Relaxed crystal structures

InGa2As3 (Cmc21), relaxed in r2SCAN+rVV10:
{"group": "Cmc2_1", "cell": {"a": 12.241, "b": 7.069, "c": 6.718}, "sites": [["Ga", "8b", 0.1693, 0.3366, 0], ["In", "4a", 0, 0.1712, 0.5004], ["As", "8b", 0.1761, 0.3419, 0.3662], ["As", "4a", 0, 0.1859, 0.8914]]}

In2Ga3AlAs6 (Pmn21), relaxed in r2SCAN+rVV10:
{"group": "Pmn2_1", "cell": {"a": 12.23, "b": 7.091, "c": 6.719}, "sites": [["In", "4b", 0.1675, 0.0864, 0], ["Al", "2a", 0, 0.9147, 0.4993], ["Ga", "2a", 0, 0.5844, -0.001], ["Ga", "4b", 0.3365, 0.5767, -0.0009], ["As", "4b", 0.1574, 0.0947, 0.389], ["As", "2a", 0, 0.9017, 0.8625], ["As", "2a", 0, 0.5891, 0.3678], ["As", "4b", 0.3329, 0.5657, 0.3668]]}

InAl2SbAs2 (Cmc21), relaxed in r2SCAN+rVV10:
{"group": "Cmc2_1", "cell": {"a": 12.644, "b": 7.246, "c": 6.878}, "sites": [["Al", "8b", 0.1786, 0.3432, 0], ["In", "4a", 0, 0.1898, 0.4761], ["As", "8b", 0.1788, 0.345, 0.3599], ["Sb", "4a", 0, 0.1876, 0.8831]]}

In2Ga3AlAs6 (Pc), relaxed in r2SCAN+rVV10:
{"group": "Pc", "cell": {"a": 7.086, "b": 12.298, "c": 7.075, "beta": 109.22}, "sites": [["In", "2a", 0, 0.0864, 0], ["In", "2a", 0.4991, 0.5861, -0.0009], ["Al", "2a", 0.0001, 0.2536, 0.5003], ["Ga", "2a", 0.5003, 0.7539, 0.5002], ["Ga", "2a", -0.0003, 0.4171, -0.0003], ["Ga", "2a", 0.4991, 0.9174, -0.0007], ["As", "2a", 0.1072, 0.418, 0.3672], ["As", "2a", 0.6082, 0.918, 0.3674], ["As", "2a", 0.1324, 0.2604, 0.8692], ["As", "2a", 0.6321, 0.7604, 0.8691], ["As", "2a", 0.1357, 0.0926, 0.3899], ["As", "2a", 0.6357, 0.5927, 0.389]]}

In2Ga3AlAs6 (P21), relaxed in r2SCAN+rVV10:
{"group": "P2_1", "cell": {"a": 7.072, "b": 6.72, "c": 12.243, "beta": 90.01}, "sites": [["In", "2a", 0.1717, 0.5004, 0.0003], ["In", "2a", 0.6719, 0.5009, 0.5003], ["Al", "2a", 0.3365, -0.0002, 0.169], ["Ga", "2a", 0.3355, 0.0003, 0.8301], ["Ga", "2a", 0.8364, 0.0006, 0.6691], ["Ga", "2a", 0.8368, 0, 0.3308], ["As", "2a", 0.3428, 0.3661, 0.1765], ["As", "2a", 0.3418, 0.3662, 0.8238], ["As", "2a", 0.8421, 0.3663, 0.6763], ["As", "2a", 0.8424, 0.3663, 0.3245], ["As", "2a", 0.1855, 0.8916, -0.0004], ["As", "2a", 0.6851, 0.8918, 0.4999]]}
